Relaxed point defects in ZrSn2O6 (P-31m)

Each is one defect in a periodic cell, named by the atoms that it adds and removes. Nearby atoms may have rearranged, and its site needn't be the most stable one. Unless it was free, the lattice is the bulk crystal's, which may come from another functional.

O in place of one Zr atom (O49Sn16Zr7, charge -4), loosely relaxed in r2SCAN:
72
Lattice="10.5329 0 0 5.2665 9.1218 0 2.6332 -4.5609 9.158" pbc="T T T"
Zr 2.695 4.598 0.01
O 1.971 0 1.15
O 4.491 1.538 1.173
O 9.552 1.702 1.199
O 7.011 3.032 1.201
O 12.34 3.085 1.192
O 4.433 4.507 1.215
O 9.669 4.598 1.182
O 7.07 6.023 1.22
O 12.293 6.057 1.224
O 9.749 7.598 1.167
O 14.835 7.353 1.26
O 6.939 -0.057 1.444
Sn 2.68 1.504 2.182
Sn 10.548 3.033 2.228
Sn 7.943 7.624 2.194
Sn 7.946 1.518 2.315
Sn 5.294 3.026 2.33
Sn 5.308 6.066 2.317
Sn 10.545 6.091 2.283
Sn 13.228 7.553 2.359
O 11.494 -1.544 3.41
O 3.573 0.014 3.396
O 8.828 -0.004 3.425
O 11.479 1.548 3.365
O 6.2 1.571 3.448
O 14.05 2.997 3.393
O 11.389 4.536 3.386
O 6.155 4.559 3.432
O 8.796 6.124 3.395
O 6.198 -1.601 3.468
O 8.796 3.083 3.453
O 14.062 5.999 3.507
Zr 5.25 -0.039 4.544
Zr 10.62 0.053 4.51
Zr 13.135 4.523 4.579
Zr 7.973 4.569 4.607
O 4.425 -1.51 5.737
O 9.602 -1.481 5.662
O 7.072 0.093 5.683
O 4.385 1.523 5.737
O 9.749 1.508 5.716
O 7.052 3.043 5.745
O 12.239 6.087 5.726
O 12.365 -0.051 5.754
O 12.294 2.982 5.778
O 14.93 4.539 5.779
O 9.705 4.558 5.781
O 6.985 6.038 5.841
Sn 7.822 -1.434 6.749
Sn 10.449 -2.928 6.767
Sn 15.832 2.985 6.834
Sn 13.208 -1.558 6.93
Sn 13.182 1.476 6.869
Sn 7.984 1.559 6.867
Sn 10.578 3.039 6.948
Sn 5.282 -3.058 6.953
O 8.596 -2.868 7.875
O 6.154 -1.463 7.939
O 11.386 -1.447 7.891
O 8.794 -0.032 7.923
O 6.183 1.403 7.882
O 3.627 -2.896 7.992
O 14.07 0.023 7.988
O 11.473 1.479 7.986
O 8.923 2.867 7.98
O 14.071 2.967 7.953
O 11.546 4.555 7.951
O 16.766 4.085 8.232
O 10.41 -4.058 8.405
Zr 8.152 -4.497 9.085
Zr 10.521 -0.028 9.152

O in place of one Zr atom (O49Sn16Zr7, charge -6), loosely relaxed in r2SCAN:
72
Lattice="10.5329 0 0 5.2665 9.1218 0 2.6332 -4.5609 9.158" pbc="T T T"
O 9.532 1.74 1.145
O 1.999 -0.031 1.206
O 4.384 1.544 1.208
O 6.986 3.083 1.167
O 12.318 3.077 1.201
O 4.399 4.53 1.191
O 9.696 4.642 1.209
O 12.271 6.073 1.178
O 14.873 7.389 1.2
O 9.689 7.549 1.222
O 7.061 6.061 1.281
O 6.791 0.041 1.392
Sn 10.521 3.044 2.24
Sn 13.202 7.625 2.19
Sn 2.617 1.495 2.266
Sn 7.916 1.569 2.252
Sn 5.258 3.037 2.282
Sn 5.267 6.082 2.309
Sn 10.57 6.081 2.347
Sn 7.927 7.612 2.316
O 8.765 0.025 3.327
O 6.233 -1.558 3.42
O 11.441 -1.54 3.417
O 3.582 0.016 3.448
O 11.413 1.548 3.362
O 6.187 1.603 3.412
O 14.038 3 3.378
O 8.787 3.089 3.407
O 11.403 4.528 3.396
O 6.096 4.557 3.414
O 8.829 6.116 3.415
O 14.016 6.062 3.43
Zr 5.328 0.01 4.56
Zr 10.505 -0.029 4.558
Zr 7.885 4.56 4.635
Zr 13.22 4.56 4.597
O 7.25 6.137 5.638
O 4.49 -1.468 5.703
O 9.576 -1.397 5.65
O 12.345 0.009 5.697
O 4.411 1.519 5.735
O 9.684 1.511 5.687
O 7.034 2.941 5.67
O 12.251 3.005 5.723
O 14.836 4.387 5.75
O 7.074 0.01 5.754
O 9.687 4.564 5.764
O 12.267 6.079 5.755
Sn 7.952 -1.546 6.821
Sn 13.218 -1.504 6.827
Sn 13.17 1.518 6.803
Sn 5.271 -3.025 6.895
Sn 7.933 1.515 6.88
Sn 10.526 3.035 6.856
Sn 15.808 3.015 6.894
Sn 10.662 -3.089 7.287
O 17.196 4.193 7.778
O 6.199 -1.477 7.94
O 14.11 0.071 7.911
O 6.138 1.439 7.92
O 13.999 2.973 7.95
O 11.419 4.547 7.932
O 3.651 -2.787 7.967
O 11.604 -1.172 8.042
O 8.796 -0.056 7.963
O 11.483 1.568 7.952
O 8.952 2.765 7.988
O 8.52 -3.035 8.07
O 16.045 4.384 8.8
Zr 5.27 -0.023 9.129
Zr 10.554 0.086 9.149
Zr 13.136 4.533 9.154

O in place of one Zr atom (O49Sn16Zr7, charge +3, atomic moments summing to 2.4 μB), loosely relaxed in r2SCAN:
72
Lattice="10.5329 0 0 5.2665 9.1218 0 2.6332 -4.5609 9.158" pbc="T T T"
Zr 13.138 4.526 0.01
O 9.783 1.718 0.81
O 14.85 7.453 1.043
O 1.982 0.01 1.093
O 7.072 -0.017 1.13
O 7.018 6.098 1.126
O 4.418 1.497 1.216
O 7.054 2.981 1.183
O 4.412 4.514 1.174
O 9.676 4.539 1.211
O 12.252 6.049 1.185
O 9.652 7.576 1.194
O 12.337 3.043 1.257
Sn 7.846 1.48 2.296
Sn 5.284 3.024 2.282
Sn 5.278 6.031 2.252
Sn 10.521 6.083 2.297
Sn 13.143 7.547 2.256
Sn 7.921 7.56 2.301
Sn 2.703 1.52 2.359
Sn 10.608 3.107 2.351
O 8.849 -0.02 3.201
O 11.38 -1.503 3.262
O 11.383 1.451 3.251
O 8.825 2.942 3.345
O 6.159 -1.525 3.386
O 3.502 -0.046 3.445
O 6.156 1.515 3.431
O 14.092 3.02 3.432
O 6.179 4.542 3.382
O 8.767 6.05 3.42
O 14.07 6.08 3.378
O 11.375 4.603 3.47
Zr 5.268 -0.029 4.583
Zr 10.497 -0.002 4.572
Zr 7.894 4.529 4.578
Zr 13.208 4.574 4.578
O 9.613 -1.53 5.711
O 12.278 0.032 5.689
O 9.627 1.512 5.733
O 12.275 3.015 5.74
O 14.959 4.53 5.733
O 4.338 -1.631 5.819
O 7.026 -0.014 5.782
O 4.406 1.493 5.78
O 12.29 6.078 5.768
O 7.063 3.071 5.91
O 9.573 4.528 5.921
O 7.034 6.018 5.852
Sn 10.47 -3.032 6.81
Sn 13.095 -1.46 6.795
Sn 5.307 -3.087 6.858
Sn 7.879 -1.531 6.889
Sn 7.898 1.467 6.903
Sn 13.176 1.525 6.855
Sn 10.565 2.986 6.859
Sn 15.78 3.003 6.878
O 11.375 -1.526 7.901
O 14.014 -0.016 7.941
O 8.757 -3.048 7.956
O 6.107 -1.575 7.979
O 8.773 -0.04 7.983
O 11.436 1.49 7.957
O 14.035 3.027 7.965
O 11.353 4.537 8.012
O 6.168 1.551 8.053
O 8.868 2.898 8.084
O 16.451 4.579 8.084
O 3.421 -2.823 8.301
O 13.173 -3.613 9.136
Zr 10.563 -0.022 9.145
Zr 13.158 4.546 9.153

O in place of one Zr atom (O49Sn16Zr7, charge +1, atomic moments summing to 0.7 μB), loosely relaxed in r2SCAN:
72
Lattice="10.5329 0 0 5.2665 9.1218 0 2.6332 -4.5609 9.158" pbc="T T T"
O 10.583 0.924 0.021
Zr 13.149 4.536 0.007
O 9.816 1.703 0.831
O 6.995 6.082 1.126
O 14.848 7.484 1.1
O 2 0.022 1.158
O 7.014 -0.018 1.209
O 4.439 1.521 1.203
O 7.049 2.987 1.187
O 12.325 3.063 1.242
O 4.409 4.524 1.184
O 9.67 4.539 1.2
O 12.25 6.048 1.191
O 9.671 7.566 1.182
Sn 7.885 7.611 2.236
Sn 2.667 1.483 2.297
Sn 7.842 1.479 2.301
Sn 5.27 3.02 2.292
Sn 10.602 3.099 2.346
Sn 5.268 6.034 2.28
Sn 10.498 6.088 2.302
Sn 13.116 7.552 2.282
O 8.852 -0.02 3.221
O 11.376 -1.544 3.326
O 11.382 1.503 3.333
O 8.817 2.947 3.329
O 6.14 -1.539 3.419
O 6.151 1.518 3.441
O 14.058 2.993 3.402
O 6.156 4.532 3.389
O 8.73 6.072 3.378
O 14.049 6.078 3.383
O 3.529 -0.043 3.466
O 11.351 4.605 3.462
Zr 5.244 -0.007 4.585
Zr 10.537 -0.018 4.561
Zr 13.202 4.545 4.583
Zr 7.874 4.561 4.594
O 9.649 -1.55 5.735
O 12.304 0.037 5.706
O 9.644 1.496 5.732
O 12.281 2.997 5.726
O 14.915 4.528 5.704
O 12.282 6.077 5.75
O 4.341 -1.633 5.842
O 7.042 -0.034 5.764
O 4.443 1.522 5.814
O 7.073 3.021 5.812
O 7.038 6.07 5.779
O 9.578 4.534 5.903
Sn 13.093 -1.473 6.815
Sn 10.572 2.985 6.847
Sn 5.314 -3.091 6.873
Sn 10.492 -3.08 6.862
Sn 7.899 -1.543 6.864
Sn 7.895 1.465 6.866
Sn 13.2 1.53 6.86
Sn 15.825 3.06 6.935
O 11.376 -1.508 7.913
O 11.412 4.524 7.943
O 8.732 -3.034 7.964
O 6.12 -1.566 7.975
O 8.773 -0.035 7.97
O 14.019 -0.019 7.951
O 6.185 1.528 8.04
O 11.437 1.489 7.954
O 8.855 2.911 8.038
O 14.023 3.017 7.976
O 16.476 4.59 7.978
O 3.413 -2.85 8.277
Zr 10.547 -0.02 9.144
Zr 13.16 4.548 9.156

O in place of one Zr atom (O49Sn16Zr7, charge -1, atomic moments summing to 2.6 μB), loosely relaxed in r2SCAN:
72
Lattice="10.5329 0 0 5.2665 9.1218 0 2.6332 -4.5609 9.158" pbc="T T T"
O 10.25 0.495 0.584
O 9.651 1.529 1.01
O 1.976 0.012 1.145
O 7.015 6.093 1.118
O 14.802 7.417 1.145
O 7.009 0.026 1.228
O 4.438 1.54 1.182
O 7.049 3.005 1.209
O 12.273 3.065 1.227
O 4.403 4.528 1.169
O 9.673 4.519 1.208
O 12.246 6.048 1.182
O 9.676 7.573 1.169
Sn 2.652 1.498 2.244
Sn 5.247 6.099 2.238
Sn 7.894 7.626 2.238
Sn 13.177 7.575 2.243
Sn 5.249 3.058 2.289
Sn 10.526 6.105 2.289
Sn 7.804 1.501 2.389
Sn 10.597 3.114 2.388
O 8.811 0.018 3.33
O 11.379 1.5 3.33
O 6.177 -1.516 3.374
O 11.422 -1.539 3.366
O 3.53 -0.003 3.421
O 8.809 2.986 3.363
O 14.024 3.014 3.375
O 6.147 4.582 3.359
O 8.759 6.089 3.359
O 14.037 6.064 3.422
O 6.112 1.592 3.463
O 11.365 4.624 3.463
Zr 5.229 -0.03 4.586
Zr 10.56 -0.048 4.56
Zr 7.874 4.607 4.605
Zr 13.211 4.579 4.585
O 4.41 -1.532 5.711
O 7.08 -0.033 5.708
O 9.669 1.496 5.735
O 12.289 2.974 5.708
O 14.921 4.537 5.71
O 7.018 6.088 5.736
O 9.667 -1.557 5.753
O 12.315 -0.028 5.752
O 4.417 1.546 5.769
O 7.08 3.04 5.802
O 9.627 4.51 5.803
O 12.252 6.07 5.769
Sn 7.899 -1.546 6.843
Sn 7.899 1.461 6.825
Sn 13.19 1.508 6.843
Sn 10.585 3.011 6.825
Sn 10.536 -3.076 6.881
Sn 5.251 -3.048 6.916
Sn 13.195 -1.54 6.88
Sn 15.814 3.051 6.916
O 6.156 1.464 7.922
O 11.455 4.523 7.921
O 8.754 -3.022 7.958
O 3.61 -2.865 7.974
O 6.183 -1.507 7.964
O 11.413 -1.523 7.958
O 8.791 -0.024 7.951
O 14.04 0.029 7.957
O 11.425 1.496 7.951
O 8.853 2.91 8.02
O 14.013 3.013 7.964
O 16.473 4.562 7.975
Zr 5.264 -0.006 9.139
Zr 10.549 -0.027 9.139
Zr 13.175 4.56 9.139

O in place of one Zr atom (O49Sn16Zr7, charge -3, atomic moments summing to 0.9 μB), loosely relaxed in r2SCAN:
72
Lattice="10.5329 0 0 5.2665 9.1218 0 2.6332 -4.5609 9.158" pbc="T T T"
O 10.172 0.658 0.632
O 2.046 -0.047 1.147
O 7.001 0.012 1.216
O 4.444 1.538 1.176
O 9.52 1.757 1.157
O 7.014 3.023 1.212
O 12.287 3.063 1.216
O 4.392 4.504 1.176
O 9.675 4.56 1.213
O 7.063 6.01 1.222
O 12.247 6.041 1.177
O 14.819 7.337 1.151
O 9.705 7.569 1.177
Sn 2.642 1.474 2.219
Sn 13.2 7.572 2.22
Sn 5.245 3.047 2.298
Sn 5.268 6.068 2.263
Sn 10.539 6.102 2.3
Sn 7.913 7.592 2.265
Sn 7.828 1.51 2.356
Sn 10.576 3.097 2.358
O 8.8 0.002 3.332
O 11.398 1.5 3.331
O 6.202 -1.517 3.376
O 11.428 -1.549 3.379
O 3.555 -0.001 3.43
O 6.125 1.568 3.437
O 8.786 3.023 3.398
O 14.012 2.992 3.375
O 6.119 4.556 3.399
O 11.379 4.601 3.437
O 14.024 6.043 3.429
O 8.794 6.099 3.4
Zr 5.255 -0.024 4.585
Zr 10.548 -0.027 4.555
Zr 7.897 4.563 4.626
Zr 13.194 4.558 4.584
O 9.66 -1.566 5.734
O 4.422 -1.511 5.702
O 7.085 0.01 5.737
O 12.325 -0.026 5.733
O 9.688 1.463 5.697
O 7.03 3.023 5.746
O 12.248 2.991 5.735
O 9.665 4.544 5.745
O 14.897 4.536 5.703
O 7.015 6.091 5.735
O 12.262 6.089 5.749
O 4.396 1.548 5.75
Sn 7.903 -1.528 6.832
Sn 13.171 1.513 6.831
Sn 5.26 -3.052 6.884
Sn 10.533 -3.065 6.87
Sn 13.187 -1.533 6.868
Sn 7.928 1.514 6.887
Sn 10.524 3.012 6.885
Sn 15.812 3.04 6.886
O 8.746 -3.026 7.944
O 3.628 -2.845 7.944
O 11.406 -1.512 7.938
O 14.046 0.034 7.943
O 6.129 1.461 7.916
O 11.47 4.545 7.913
O 16.447 4.557 7.947
O 6.184 -1.509 7.951
O 8.793 -0.064 7.96
O 11.459 1.475 7.96
O 8.899 2.831 7.963
O 14.013 3.011 7.951
Zr 5.269 -0.011 9.132
Zr 10.537 -0.005 9.145
Zr 13.172 4.553 9.132

O in place of one Zr atom (O49Sn16Zr7, charge -5, atomic moments summing to 0.9 μB), loosely relaxed in r2SCAN:
72
Lattice="10.5329 0 0 5.2665 9.1218 0 2.6332 -4.5609 9.158" pbc="T T T"
O 1.991 -0.009 1.18
O 4.426 1.549 1.195
O 9.564 1.714 1.21
O 6.999 3.063 1.193
O 12.329 3.086 1.22
O 4.406 4.521 1.195
O 9.685 4.608 1.196
O 7.058 6.045 1.232
O 12.266 6.062 1.199
O 14.813 7.394 1.189
O 9.707 7.564 1.192
O 6.831 0.017 1.421
Sn 2.645 1.496 2.247
Sn 7.933 1.548 2.287
Sn 5.274 3.039 2.309
Sn 10.538 3.035 2.276
Sn 5.267 6.091 2.27
Sn 10.546 6.078 2.322
Sn 7.924 7.617 2.257
Sn 13.191 7.596 2.267
O 6.205 -1.582 3.44
O 11.44 -1.536 3.381
O 3.581 0.006 3.428
O 8.777 -0.001 3.39
O 11.45 1.532 3.394
O 6.189 1.59 3.433
O 14.048 3.004 3.396
O 8.785 3.098 3.438
O 11.396 4.541 3.409
O 6.111 4.578 3.41
O 8.8 6.121 3.403
O 14.034 6.044 3.45
Zr 5.298 -0.007 4.558
Zr 10.549 -0.022 4.554
Zr 7.899 4.567 4.628
Zr 13.189 4.558 4.589
O 4.47 -1.486 5.721
O 9.637 -1.492 5.717
O 7.078 0.027 5.744
O 12.35 -0.02 5.732
O 4.397 1.516 5.738
O 9.71 1.494 5.701
O 7.037 2.961 5.67
O 7.095 6.146 5.702
O 12.27 3.004 5.753
O 14.88 4.477 5.784
O 9.683 4.57 5.773
O 12.269 6.084 5.758
Sn 7.918 -1.508 6.815
Sn 13.171 1.5 6.829
Sn 5.28 -3.037 6.918
Sn 13.222 -1.53 6.87
Sn 7.949 1.532 6.872
Sn 10.54 3.033 6.888
Sn 15.817 2.999 6.872
Sn 10.575 -3.064 7.009
O 17.095 4.348 7.673
O 14.08 0.048 7.95
O 6.153 1.459 7.924
O 11.477 4.546 7.939
O 8.629 -2.983 7.999
O 3.654 -2.826 7.984
O 6.194 -1.475 7.952
O 11.482 -1.396 7.979
O 8.798 -0.04 7.958
O 11.469 1.508 7.96
O 8.923 2.826 7.968
O 14.037 2.966 7.954
O 15.972 4.661 8.699
Zr 13.228 4.561 9.142
Zr 5.279 -0.007 9.152
Zr 10.55 0.009 9.156

O in place of one Sn atom (O49Sn15Zr8, charge -2), loosely relaxed in r2SCAN:
72
Lattice="10.5329 0 0 5.2665 9.1218 0 2.6332 -4.5609 9.158" pbc="T T T"
Zr 10.538 -0.007 0.035
Zr 10.49 9.1 0.035
Zr 13.154 4.522 0.058
O 9.558 1.284 1.032
O 6.996 3.013 1.146
O 12.434 3.087 1.097
O 6.992 -0.052 1.171
O 1.795 -0.019 1.174
O 4.35 1.475 1.208
O 4.454 4.538 1.188
O 7.041 6.09 1.194
O 12.268 6.098 1.192
O 9.678 7.49 1.204
O 14.92 7.527 1.181
O 9.518 4.497 1.35
Sn 7.97 1.486 2.167
Sn 2.464 1.612 2.286
Sn 5.254 2.982 2.288
Sn 5.287 6.058 2.294
Sn 7.937 7.627 2.296
Sn 13.174 7.58 2.295
O 9.816 3.465 2.385
Sn 10.579 6.002 2.388
O 8.69 3.159 3.239
O 11.46 -1.585 3.399
O 6.148 -1.497 3.399
O 3.521 0.034 3.37
O 8.752 -0.004 3.378
O 6.229 1.521 3.361
O 14.07 3 3.408
O 6.141 4.531 3.391
O 8.787 6.098 3.431
O 14.102 6.112 3.409
O 11.451 1.35 3.49
O 11.593 4.776 3.534
Zr 5.249 0.008 4.538
Zr 10.557 0.018 4.526
Zr 13.168 4.539 4.559
Zr 7.826 4.685 4.651
O 7.036 -0.008 5.737
O 9.624 1.531 5.732
O 7.027 3.044 5.699
O 9.651 -1.564 5.815
O 4.37 -1.514 5.78
O 12.306 -0.032 5.819
O 4.379 1.528 5.758
O 12.27 3.002 5.779
O 9.64 4.561 5.75
O 14.981 4.575 5.783
O 7.001 6.133 5.812
O 12.292 6.08 5.81
Sn 7.89 -1.534 6.85
Sn 7.876 1.523 6.814
Sn 10.516 3.022 6.839
Sn 5.271 -3.041 6.862
Sn 10.51 -3.049 6.936
Sn 13.171 -1.503 6.945
Sn 13.156 1.516 6.868
Sn 15.792 3.034 6.86
O 6.163 -1.527 7.942
O 6.165 1.546 7.93
O 8.789 2.974 7.934
O 16.679 4.525 7.929
O 3.534 -3.038 7.958
O 8.756 -3.044 8.02
O 11.401 -1.528 8.022
O 8.732 0.001 7.957
O 13.998 0.033 8.018
O 11.393 1.495 7.984
O 14.03 3.029 7.959
O 11.372 4.53 7.965
Zr 10.409 -0.001 9.111

O in place of one Sn atom (O49Sn15Zr8, charge -4), loosely relaxed in r2SCAN:
72
Lattice="10.5329 0 0 5.2665 9.1218 0 2.6332 -4.5609 9.158" pbc="T T T"
Zr 10.546 0.019 0.014
Zr 13.152 4.531 0.031
Zr 10.507 9.105 0.02
O 9.56 4.697 1.017
O 7.035 -0.059 1.131
O 1.806 0.005 1.148
O 9.658 1.373 1.065
O 7.034 3.01 1.146
O 12.459 3.091 1.08
O 12.274 6.089 1.15
O 4.363 1.503 1.17
O 4.459 4.546 1.17
O 7.04 6.131 1.161
O 14.912 7.549 1.156
O 9.699 7.576 1.181
Sn 8.007 1.47 2.11
Sn 2.487 1.625 2.274
Sn 5.288 2.992 2.27
Sn 10.516 5.872 2.274
Sn 5.306 6.076 2.259
Sn 13.142 7.548 2.28
Sn 7.953 7.647 2.269
O 6.116 -1.554 3.349
O 8.756 -0.055 3.336
O 6.167 1.446 3.294
O 6.161 4.545 3.348
O 11.456 -1.555 3.362
O 3.522 0.06 3.352
O 14.09 3.02 3.386
O 14.115 6.102 3.378
O 8.791 6.165 3.393
O 11.478 1.344 3.472
O 11.614 4.757 3.469
O 9.525 3.588 3.566
O 8.337 2.703 3.652
Zr 5.281 -0.02 4.493
Zr 10.544 0.038 4.494
Zr 7.968 4.551 4.53
Zr 13.169 4.557 4.535
O 7.05 -0.007 5.717
O 4.399 1.527 5.732
O 9.654 1.521 5.745
O 12.297 3.026 5.741
O 9.674 -1.569 5.755
O 4.41 -1.517 5.765
O 12.32 -0.035 5.772
O 7.001 3.054 5.792
O 14.984 4.557 5.76
O 7.057 6.09 5.771
O 12.325 6.107 5.798
O 9.67 4.636 5.862
Sn 7.898 1.523 6.828
Sn 13.173 1.512 6.822
Sn 10.535 3.051 6.81
Sn 10.558 -3.059 6.853
Sn 5.312 -3.005 6.893
Sn 7.949 -1.511 6.853
Sn 13.187 -1.528 6.874
Sn 15.803 3.031 6.867
O 6.211 -1.509 7.944
O 8.757 0.018 7.935
O 14.048 0.016 7.934
O 6.171 1.535 7.94
O 11.418 1.558 7.898
O 8.811 3 7.934
O 14.042 3.022 7.939
O 3.56 -2.996 7.987
O 8.809 -3.043 7.98
O 11.423 -1.548 7.95
O 11.423 4.549 7.958
O 16.671 4.547 7.956
Zr 10.591 0.016 9.154

O in place of one Sn atom (O49Sn15Zr8, charge -6), loosely relaxed in r2SCAN:
72
Lattice="10.5329 0 0 5.2665 9.1218 0 2.6332 -4.5609 9.158" pbc="T T T"
Zr 5.236 -0.023 0.105
Zr 2.673 4.531 0.054
O 9.477 5.168 0.645
O 9.602 1.178 0.822
O 6.943 -0.067 1.087
O 12.562 3.047 1.055
O 6.935 6.165 1.15
O 1.778 -0.041 1.189
O 4.357 1.536 1.205
O 4.522 4.501 1.174
O 14.841 7.514 1.153
O 9.623 7.719 1.162
O 7.211 3.099 1.304
O 12.26 5.963 1.281
Sn 2.508 1.591 2.299
Sn 8.762 2.022 2.325
Sn 5.383 2.942 2.302
O 10.238 3.292 2.263
Sn 10.528 5.232 2.268
Sn 5.223 6.089 2.273
Sn 8.003 7.561 2.274
Sn 13.032 7.693 2.282
O 8.864 0.099 3.277
O 8.796 5.938 3.293
O 11.499 -1.629 3.396
O 6.133 -1.475 3.442
O 3.46 0.004 3.388
O 6.021 1.466 3.448
O 14.092 3.048 3.379
O 6.025 4.592 3.42
O 14.074 6.216 3.407
O 11.511 1.264 3.517
O 11.643 4.869 3.792
O 8.241 2.965 3.918
Zr 10.572 -0.062 4.525
Zr 5.263 -0.022 4.464
Zr 7.77 4.644 4.618
Zr 13.309 4.571 4.576
O 9.628 1.497 5.645
O 7.053 -0.017 5.704
O 12.349 3.013 5.713
O 9.632 4.621 5.706
O 4.329 -1.576 5.766
O 9.692 -1.574 5.831
O 12.317 -0.089 5.829
O 4.334 1.523 5.811
O 6.858 3.09 5.858
O 14.952 4.601 5.901
O 6.956 6.126 5.892
O 12.38 6.113 5.856
Sn 7.858 1.548 6.703
Sn 10.528 3.067 6.653
Sn 5.309 -3.03 6.823
Sn 7.926 -1.488 6.869
Sn 13.119 1.482 6.877
Sn 13.188 -1.544 6.977
Sn 15.723 2.995 6.959
Sn 10.527 -3.052 7.05
O 11.285 1.569 7.746
O 8.809 2.976 7.808
O 6.169 -1.506 7.908
O 8.708 0.084 7.894
O 11.359 4.531 7.874
O 3.574 -3.085 7.956
O 14.067 -0.005 7.985
O 6.191 1.501 7.957
O 13.98 2.969 8.001
O 16.64 4.477 7.992
O 8.786 -2.917 8.09
O 11.421 -1.511 8.052
Zr 10.449 0.083 9.114
Zr 7.983 4.422 9.134

O in place of one Sn atom (O49Sn15Zr8, charge -1, atomic moments summing to 0.9 μB), loosely relaxed in r2SCAN:
72
Lattice="10.5329 0 0 5.2665 9.1218 0 2.6332 -4.5609 9.158" pbc="T T T"
Zr 0.012 -0.009 0.026
Zr 10.484 9.109 0.022
Zr 13.158 4.518 0.052
O 9.565 1.34 1.053
O 12.44 3.086 1.097
O 6.996 -0.062 1.166
O 1.786 -0.017 1.169
O 4.356 1.477 1.215
O 7.018 3.019 1.176
O 4.463 4.539 1.186
O 7.049 6.08 1.197
O 12.271 6.093 1.207
O 9.671 7.49 1.199
O 14.929 7.54 1.188
O 9.592 4.442 1.371
Sn 7.942 1.463 2.17
Sn 2.469 1.608 2.284
Sn 5.253 2.986 2.293
O 9.907 3.404 2.333
Sn 5.288 6.054 2.297
Sn 7.927 7.629 2.293
Sn 13.186 7.58 2.294
Sn 10.589 6.056 2.392
O 8.825 3.15 3.221
O 11.455 -1.59 3.401
O 6.168 -1.5 3.416
O 3.522 0.03 3.366
O 8.752 -0.002 3.377
O 6.236 1.532 3.372
O 14.063 3.008 3.412
O 6.153 4.528 3.395
O 8.792 6.089 3.411
O 14.078 6.083 3.403
O 11.452 1.356 3.486
O 11.494 4.696 3.52
Zr 10.564 0.025 4.53
Zr 5.234 0.014 4.556
Zr 13.171 4.527 4.571
Zr 7.817 4.707 4.667
O 7.03 0 5.734
O 9.618 1.537 5.736
O 7.025 3.06 5.701
O 9.644 -1.566 5.805
O 4.363 -1.517 5.778
O 12.304 -0.027 5.821
O 4.378 1.533 5.762
O 12.266 3.009 5.778
O 9.628 4.561 5.756
O 14.958 4.571 5.783
O 6.994 6.138 5.811
O 12.275 6.068 5.778
Sn 7.879 -1.536 6.823
Sn 7.868 1.532 6.812
Sn 10.511 3.025 6.846
Sn 5.261 -3.042 6.862
Sn 10.499 -3.041 6.935
Sn 13.154 1.519 6.874
Sn 15.789 3.039 6.869
Sn 13.165 -1.496 6.951
O 6.163 -1.532 7.931
O 6.165 1.554 7.935
O 8.781 2.983 7.943
O 16.669 4.542 7.941
O 3.523 -3.036 7.963
O 8.744 -3.035 8.012
O 11.395 -1.521 8.025
O 8.724 -0.003 7.95
O 13.997 0.035 8.024
O 11.389 1.494 7.99
O 14.027 3.032 7.962
O 11.369 4.534 7.964
Zr 10.378 0.004 9.089

O in place of one Sn atom (O49Sn15Zr8, charge -3, atomic moments summing to 0.9 μB), loosely relaxed in r2SCAN:
72
Lattice="10.5329 0 0 5.2665 9.1218 0 2.6332 -4.5609 9.158" pbc="T T T"
Zr 10.532 0.021 0.026
Zr 13.148 4.513 0.033
Zr 7.945 4.569 0.011
Zr 10.482 9.104 0.012
O 7.011 -0.094 1.127
O 9.639 1.37 1.079
O 12.444 3.083 1.083
O 9.526 4.675 1.11
O 1.791 0.01 1.164
O 4.363 1.493 1.186
O 7.052 3.004 1.198
O 4.461 4.533 1.182
O 7.033 6.125 1.172
O 12.27 6.083 1.157
O 14.91 7.547 1.168
O 9.677 7.572 1.187
Sn 7.968 1.416 2.104
Sn 2.473 1.622 2.289
Sn 5.276 2.986 2.283
Sn 10.527 5.93 2.279
Sn 5.3 6.067 2.261
Sn 13.153 7.534 2.287
Sn 7.931 7.646 2.278
O 8.74 -0.049 3.349
O 6.197 1.462 3.315
O 9.489 3.583 3.308
O 11.443 -1.563 3.377
O 6.119 -1.544 3.356
O 3.513 0.054 3.362
O 14.08 3.012 3.397
O 6.172 4.54 3.367
O 14.11 6.087 3.384
O 8.78 6.162 3.412
O 11.45 1.354 3.493
O 11.583 4.75 3.478
O 8.428 2.778 3.635
Zr 5.269 -0.017 4.516
Zr 10.543 0.023 4.516
Zr 13.148 4.549 4.542
Zr 7.894 4.655 4.599
O 7.037 0.001 5.731
O 4.395 1.526 5.738
O 9.624 1.532 5.736
O 9.653 -1.572 5.776
O 4.382 -1.531 5.759
O 12.313 -0.04 5.782
O 12.273 3.015 5.752
O 7.006 3.063 5.775
O 9.663 4.576 5.777
O 14.975 4.561 5.769
O 7.025 6.097 5.778
O 12.311 6.102 5.794
Sn 13.169 1.511 6.827
Sn 10.521 3.027 6.838
Sn 10.52 -3.055 6.885
Sn 5.293 -3.029 6.857
Sn 7.921 -1.509 6.863
Sn 13.175 -1.517 6.903
Sn 7.883 1.528 6.851
Sn 15.799 3.035 6.87
O 3.546 -3.028 7.949
O 6.177 -1.529 7.936
O 8.748 0.015 7.949
O 6.159 1.545 7.949
O 11.415 1.533 7.92
O 8.8 3.006 7.943
O 14.029 3.023 7.938
O 8.78 -3.033 8.005
O 11.417 -1.556 7.97
O 14.03 0.019 7.955
O 11.388 4.544 7.95
O 16.662 4.553 7.957
